Relaxed point defects in Ti2CN (P4/mmm)

Each is one defect in a periodic cell, named by the atoms that it adds and removes. Nearby atoms may have rearranged, and its site needn't be the most stable one. Unless it was free, the lattice is the bulk crystal's, which may come from another functional.

Ag in place of one Ti atom (AgC18N18Ti35), relaxed in r2SCAN:
72
Lattice="-3.0246 -3.0246 8.5501 6.0492 -6.0492 4.2751 3.0246 9.0738 0" pbc="T T T"
Ag 0 0 0
N 1.512 4.537 0
C 3.025 -3.025 2.138
Ti 1.499 -1.499 2.108
C 3.011 0.002 2.125
Ti 1.513 1.512 2.113
Ti 4.537 1.512 2.138
C 3.033 3.033 2.147
Ti 1.512 4.536 2.125
C 3.024 6.062 2.126
C -0.003 0.003 2.241
Ti 4.549 4.55 2.151
N 4.397 -4.411 4.277
Ti 2.986 -2.975 4.278
Ti 6.044 -3.028 4.276
N -1.512 -1.512 4.275
N 1.487 -1.502 4.277
N 4.517 -1.526 4.271
Ti 0.014 0.008 4.298
Ti 3.005 0.003 4.271
Ti 5.997 -0.033 4.268
N 7.43 1.379 4.272
N 1.508 1.526 4.275
N 4.531 1.515 4.271
Ti 0 3.025 4.275
Ti 3.022 3.016 4.273
Ti 6.051 3.028 4.278
N 1.521 4.533 4.272
N 4.522 4.538 4.275
Ti 3.01 6.064 4.277
Ti 1.512 -4.537 6.413
Ti 4.54 -4.54 6.4
C -0.01 -3.023 6.423
C 3.014 -3.019 6.423
C 6.046 -3.036 6.402
Ti -1.515 -1.516 6.44
Ti 1.505 -1.499 6.433
Ti 4.521 -1.522 6.409
C 0.007 0.011 6.416
C 3.025 0 6.413
C 6.043 -0.011 6.409
Ti 1.528 1.522 6.417
Ti 4.545 1.499 6.393
Ti 7.564 1.516 6.385
C 0.003 3.036 6.423
C 3.035 3.019 6.402
C 6.059 3.023 6.402
Ti 1.509 4.54 6.425
Ti 3.039 -6.064 8.548
Ti -0.002 -3.028 8.547
N 4.541 -1.526 8.55
Ti 6.035 -0.008 8.527
N 4.562 1.502 8.548
Ti 0.006 3.028 8.549
Ti 3.063 2.975 8.547
N 1.652 4.411 8.548
N 1.527 -4.538 8.55
N 4.529 -4.533 8.554
Ti 3.027 -3.016 8.552
N 1.518 -1.515 8.555
N -1.38 -1.379 8.553
Ti 0.053 0.033 8.557
Ti 3.044 -0.003 8.554
N 1.532 1.526 8.555
C 6.052 -0.003 10.584
C 3.026 -6.062 10.699
Ti 1.5 -4.55 10.674
Ti 4.537 -4.536 10.7
C 3.016 -3.033 10.678
Ti 4.537 -1.512 10.712
C 3.038 -0.002 10.701
Ti 4.55 1.499 10.718

Ag in place of one C atom (AgC17N18Ti36), relaxed in r2SCAN:
72
Lattice="-3.0246 -3.0246 8.5501 6.0492 -6.0492 4.2751 3.0246 9.0738 0" pbc="T T T"
N 1.512 4.54 0.005
Ti 1.697 -1.69 2.136
Ag 0 0 2.138
C 3.019 -0.001 2.137
Ti 1.693 1.689 2.144
C 3.069 3.063 2.15
Ti 1.512 4.537 2.138
Ti 4.543 4.511 2.139
C 3.03 6.063 2.135
Ti 6.041 -0.027 4.25
N 4.538 -4.542 4.27
Ti 6.046 -3.054 4.294
Ti 3.025 -3.025 4.275
N 1.511 -1.507 4.28
N 4.534 -1.514 4.272
Ti 2.999 0.003 4.26
N 1.519 1.518 4.283
N 4.537 1.512 4.275
N 7.555 1.507 4.267
Ti -0.005 2.994 4.258
Ti 6.075 3.021 4.29
Ti 3.033 3.051 4.3
N 1.513 4.534 4.271
N 4.54 4.538 4.278
Ti 3.028 6.079 4.256
Ti -0.004 0.003 4.536
Ti 4.352 -4.36 6.414
C 0 -3.027 6.414
C 2.975 -2.992 6.418
C 6.044 -3.038 6.415
Ti -1.512 -1.512 6.413
Ti 1.515 -1.517 6.442
Ti 4.53 -1.486 6.411
C 3.02 0.002 6.42
C 6.005 -0.038 6.401
Ti 7.38 1.336 6.406
Ti 1.52 1.53 6.436
Ti 4.501 1.518 6.405
C 0 3.025 6.413
C 3.026 3.028 6.41
C 6.055 3.026 6.413
Ti 1.527 4.524 6.38
Ti 4.495 4.534 6.404
C -0.005 0.01 6.475
Ti 3.047 -6.042 8.53
N 4.524 -1.511 8.546
Ti 0.011 0.019 8.542
N 4.532 1.503 8.539
N 7.557 1.512 8.547
Ti 3.042 3.015 8.525
N 1.517 4.532 8.542
N 1.512 -4.537 8.55
N 4.532 -4.532 8.558
Ti -0.022 -3.031 8.57
Ti 3.007 -3.015 8.575
N -1.508 -1.512 8.553
N 1.517 -1.503 8.561
Ti 3.025 0 8.55
Ti 6.038 -0.019 8.558
N 1.526 1.511 8.554
Ti 0.005 3.055 8.567
C 6.054 -0.01 10.625
C 3.025 -6.047 10.686
Ti 1.555 -4.534 10.697
Ti 4.522 -4.524 10.72
C 3.023 -3.028 10.69
Ti 1.548 -1.518 10.695
Ti 4.529 -1.53 10.664
C 3.029 -0.002 10.68
Ti 4.534 1.517 10.658
C 3.075 2.992 10.683
Ti 6.054 -0.003 12.564

Ag in place of one N atom (AgC18N17Ti36), relaxed in r2SCAN:
72
Lattice="-3.0246 -3.0246 8.5501 6.0492 -6.0492 4.2751 3.0246 9.0738 0" pbc="T T T"
C 3.026 -3.023 2.138
Ti 1.512 -1.493 2.116
C 0.002 0.005 2.126
C 3.02 0.01 2.133
C 3.024 3.024 2.135
Ti 1.51 4.52 2.127
C 3.026 6.048 2.136
Ti 4.549 4.556 2.171
Ti 1.511 1.519 2.419
N 4.521 -4.539 4.275
Ti 2.975 -3.028 4.267
Ti 5.831 -2.835 4.273
N 1.505 -1.505 4.277
N 4.479 -1.462 4.281
N 7.555 -1.505 4.278
Ti 0 0 4.275
Ti 3.045 -0.035 4.289
Ti 6.06 0.033 4.274
N 1.513 1.522 4.344
N 4.525 1.518 4.284
N 7.5 1.466 4.268
Ti 8.878 2.813 4.27
Ti 6.014 3.038 4.269
Ti 3.042 3.064 4.289
N 1.512 4.537 4.275
N 4.536 4.532 4.275
Ti 3.067 6.028 4.258
Ti -1.511 -1.519 6.131
Ti 4.55 -4.535 6.39
C 0.001 -3.022 6.414
C 3.025 -3.025 6.413
C 6.049 -3.027 6.411
Ti 1.499 -1.514 6.435
Ti 4.523 -1.503 6.442
C -0.002 -0.005 6.425
C 3.026 0.003 6.419
C 6.042 -0.003 6.412
Ti 1.526 1.526 6.378
Ti 4.537 1.512 6.413
Ti 7.548 1.499 6.447
C -0.001 3.025 6.414
C 3.032 3.027 6.414
C 6.048 3.022 6.406
Ti 4.551 4.527 6.383
Ti 1.514 4.554 6.423
Ti 3.005 -6.014 8.536
N 1.57 -4.587 8.545
N 4.544 -4.544 8.548
N 1.529 -1.51 8.55
N 4.537 -1.508 8.55
Ti 6.032 -0.04 8.537
N 4.549 1.506 8.541
N 7.561 1.503 8.481
N 1.518 4.53 8.548
Ti 0.218 -3.214 8.552
Ti 3.074 -3.021 8.558
Ti 6.007 -3.003 8.567
Ag -1.512 -1.512 8.55
Ti 3.06 -0.013 8.556
Ti 0.196 0.211 8.555
N 1.573 1.559 8.557
Ti 0 3.025 8.55
Ti 3.014 2.992 8.551
C 3.029 -6.06 10.692
Ti 4.537 -4.557 10.709
Ti 1.512 -4.537 10.688
C 3.023 -3.026 10.687
Ti 1.497 -1.507 10.677
Ti 4.525 -1.532 10.654
C 3.025 0 10.688
C 6.05 0 10.69
Ti 4.552 1.507 10.698
